Relaxed surfaces of PtN2 (Pa-3)

Miller indices refer to the conventional cell with roughly a = 4.8 Å. A slab's termination, or an adsorbate's site, needn't be the most stable one. Unless it was free, the lattice is the bulk crystal's, which may come from another functional.

A (201) slab (40 N and 20 Pt atoms), relaxed in r2SCAN with the first 27 atoms held:
60
Lattice="4.8205 0 0 0 10.7789 0 0 0 26.8088" pbc="T T F"
N 0.409 0.895 11.056
N 2.819 9.884 11.076
N 2.001 7.016 11.422
Pt 2.41 1.078 11.605
Pt 0 6.467 11.605
N 2.819 5.918 11.788
N 2.001 3.051 12.133
N 4.411 1.261 12.154
N 0.409 9.172 12.499
Pt 0 3.234 12.682
Pt 2.41 8.623 12.682
N 4.411 8.074 12.865
N 2.819 3.417 13.231
N 0.409 5.206 13.211
N 2.001 0.549 13.577
Pt 0 0 13.76
Pt 2.41 5.389 13.76
N 2.819 10.23 13.943
N 4.411 5.572 14.309
N 2.001 7.362 14.289
N 0.409 2.705 14.655
Pt 2.41 2.156 14.838
Pt 0 7.545 14.838
N 4.411 1.607 15.021
N 2.819 7.728 15.387
N 0.409 9.518 15.367
N 2.001 4.861 15.733
N 4.418 0.344 7.308
N 2.01 9.567 7.444
Pt 2.452 0.763 7.45
N 0.485 1.211 7.48
N 2.876 8.75 7.807
Pt 0.028 9.206 7.755
N 2.889 2.589 8.144
Pt 0.032 2.916 8.428
N 2.006 3.315 8.646
N 0.427 7.552 8.896
Pt 2.389 7.605 9.457
N 4.404 4.382 9.702
N 4.445 7.683 9.961
Pt 2.457 4.658 10.09
N 2.016 9.601 10.077
N 0.476 4.98 10.325
Pt 0.025 9.698 10.54
Pt 4.782 4.287 15.938
N 2.768 3.852 16.042
Pt 2.44 9.599 16.044
N 4.414 9.831 16.397
N 0.523 7.072 16.788
Pt 2.497 6.848 17.155
N 1.929 0.284 17.327
Pt 4.776 0.576 17.639
N 4.463 6.729 17.58
N 2.803 0.906 17.971
N 2.581 5.463 18.635
N 0.319 2.22 18.688
Pt 4.574 4.994 18.671
Pt 2.269 2.658 18.781
N 1.724 4.602 18.884
N 4.237 3.053 18.959

A (100) slab (24 N and 12 Pt atoms), relaxed in r2SCAN:
36
Lattice="4.8205 0 0 0 4.8205 0 0 0 27.0896" pbc="T T F"
N 2.005 0.411 7.105
N 0.405 2.821 7.105
Pt 2.37 2.376 7.488
Pt 0.04 4.786 7.488
N 4.437 2.016 7.824
N 2.794 4.426 7.824
N 2.002 2.005 9.512
N 0.408 4.415 9.512
Pt 4.804 2.399 9.881
Pt 2.426 4.809 9.881
N 4.417 0.407 10.289
N 2.814 2.817 10.289
N 2.004 0.417 11.941
N 0.406 2.827 11.941
Pt 0.008 0.004 12.337
Pt 2.402 2.414 12.337
N 4.417 2.017 12.74
N 2.814 4.427 12.74
N 2.007 2.017 14.349
N 0.404 4.427 14.349
Pt 2.418 0.004 14.752
Pt 4.812 2.414 14.752
N 4.414 0.417 15.148
N 2.816 2.827 15.148
N 2.006 0.407 16.8
N 0.404 2.817 16.8
Pt 2.394 2.399 17.209
Pt 0.016 4.809 17.209
N 4.412 2.005 17.577
N 2.818 4.415 17.577
N 2.027 2.016 19.266
N 0.384 4.426 19.266
Pt 4.78 2.376 19.602
Pt 2.45 4.786 19.602
N 4.415 0.411 19.985
N 2.816 2.821 19.985

A (302) slab (64 N and 32 Pt atoms), relaxed in r2SCAN with the first 42 atoms held:
96
Lattice="4.8205 0 0 0 17.3804 0 0 0 27.602" pbc="T T F"
N 4.411 2.775 11.348
N 2.001 8.577 11.335
N 2.819 11.465 11.348
N 0.409 17.267 11.335
Pt 2.41 0 11.903
Pt 0 8.69 11.903
N 4.411 0.113 12.47
N 2.001 5.915 12.458
N 2.819 8.804 12.47
N 0.409 14.605 12.458
Pt 0 5.348 12.571
Pt 2.41 14.038 12.571
N 2.001 1.892 12.672
N 2.819 4.78 12.685
N 0.409 10.582 12.672
N 4.411 13.471 12.685
Pt 0 2.005 13.24
Pt 2.41 10.696 13.24
N 2.819 2.119 13.807
N 0.409 7.921 13.795
N 4.411 10.809 13.807
N 2.001 16.611 13.795
Pt 2.41 7.353 13.908
Pt 0 16.043 13.908
N 0.409 3.897 14.009
N 4.411 6.786 14.022
N 2.001 12.588 14.009
N 2.819 15.476 14.022
Pt 2.41 4.011 14.577
Pt 0 12.701 14.577
N 0.409 1.236 15.132
N 4.411 4.124 15.144
N 2.001 9.926 15.132
N 2.819 12.815 15.144
Pt 2.41 0.668 15.245
Pt 0 9.359 15.245
N 2.001 5.903 15.346
N 0.409 14.593 15.346
N 4.411 0.101 15.359
N 2.819 8.791 15.359
Pt 0 6.016 15.914
Pt 2.41 14.706 15.914
N 1.966 15.533 7.446
N 4.357 17.115 7.608
N 2.838 14.681 7.709
Pt 4.813 15.141 7.714
Pt 2.392 0.084 7.877
N 0.411 0.537 8.001
N 2.018 8.478 8.584
Pt 0.026 8.009 8.718
N 0.421 13.392 8.673
N 2.843 7.564 8.813
N 2.823 1.622 9.055
Pt 2.385 13.375 9.225
Pt 4.784 1.812 9.476
N 1.926 2.211 9.684
N 4.44 13.391 9.731
Pt 2.429 10.145 9.819
N 0.459 10.625 9.755
N 0.399 6.488 10.017
N 4.479 9.607 9.981
N 1.988 15.316 10.099
Pt 2.375 6.524 10.537
Pt 0.004 15.351 10.559
N 4.415 6.714 11.053
N 2.014 12.585 11.11
N 2.786 15.47 11.119
Pt 2.378 3.474 11.179
N 0.346 3.876 11.194
Pt 0.018 12.019 11.219
N 4.376 14.825 16.367
N 2.034 3.093 16.475
N 2.836 6.171 16.455
N 0.441 11.964 16.505
Pt 4.819 2.574 16.612
N 4.476 10.937 16.64
Pt 2.423 11.489 16.593
N 2.811 2.096 16.653
N 0.376 7.926 16.766
Pt 2.419 7.974 17.303
N 1.896 15.82 17.528
N 0.541 5.283 17.768
N 4.404 8.105 17.834
Pt 4.748 16.084 17.863
Pt 2.512 5.016 18.081
N 2.775 16.35 18.248
N 1.919 9.688 18.281
N 4.478 4.825 18.497
Pt 4.69 10.02 18.523
N 2.753 10.468 18.771
N 0.3 0.202 19.115
Pt 2.252 0.63 19.251
Pt 4.572 2.974 19.379
N 2.585 3.444 19.389
N 4.221 1.008 19.469
N 1.726 2.562 19.542
